Relaxed surfaces of MgIn2As4K2Cs2 (Pccm)

Miller indices refer to the conventional cell with roughly a = 14.1 Å, b = 7.7 Å, c = 6.7 Å. A slab's termination, or an adsorbate's site, needn't be the most stable one. Unless it was free, the lattice is the bulk crystal's, which may come from another functional.

A (100) slab (16 As, 8 Cs, 8 In, 8 K and 4 Mg atoms), relaxed in r2SCAN+rVV10 with the first 24 atoms held:
44
Lattice="6.6919 0 0 0 7.6621 0 0 0 41.8668" pbc="T T F"
Mg 1.673 0 13.892
Mg 5.019 0 13.892
As 0 1.478 15.434
As 3.346 6.184 15.434
K 3.346 2.843 15.601
K 0 4.819 15.601
In 1.673 0 17.134
In 5.019 0 17.134
As 3.346 1.487 18.536
As 0 6.175 18.536
Cs 0 2.205 19.594
Cs 3.346 5.457 19.594
Cs 3.346 2.205 22.273
Cs 0 5.457 22.273
As 0 1.487 23.331
As 3.346 6.175 23.331
In 1.673 0 24.733
In 5.019 0 24.733
K 0 2.843 26.266
K 3.346 4.819 26.266
As 3.346 1.478 26.433
As 0 6.184 26.433
Mg 1.673 0 27.975
Mg 5.019 0 27.975
Cs 3.346 2.37 8.303
Cs 0 5.293 8.303
As 0 1.484 9.241
As 3.346 6.178 9.241
In 1.673 0 10.638
In 5.019 0 10.638
K 0 2.824 12.202
K 3.346 4.838 12.202
As 3.346 1.482 12.347
As 0 6.181 12.347
As 0 1.482 29.52
As 3.346 6.181 29.52
K 3.346 2.824 29.665
K 0 4.838 29.665
In 1.673 0 31.229
In 5.019 0 31.229
As 3.346 1.484 32.626
As 0 6.178 32.626
Cs 0 2.37 33.564
Cs 3.346 5.293 33.564
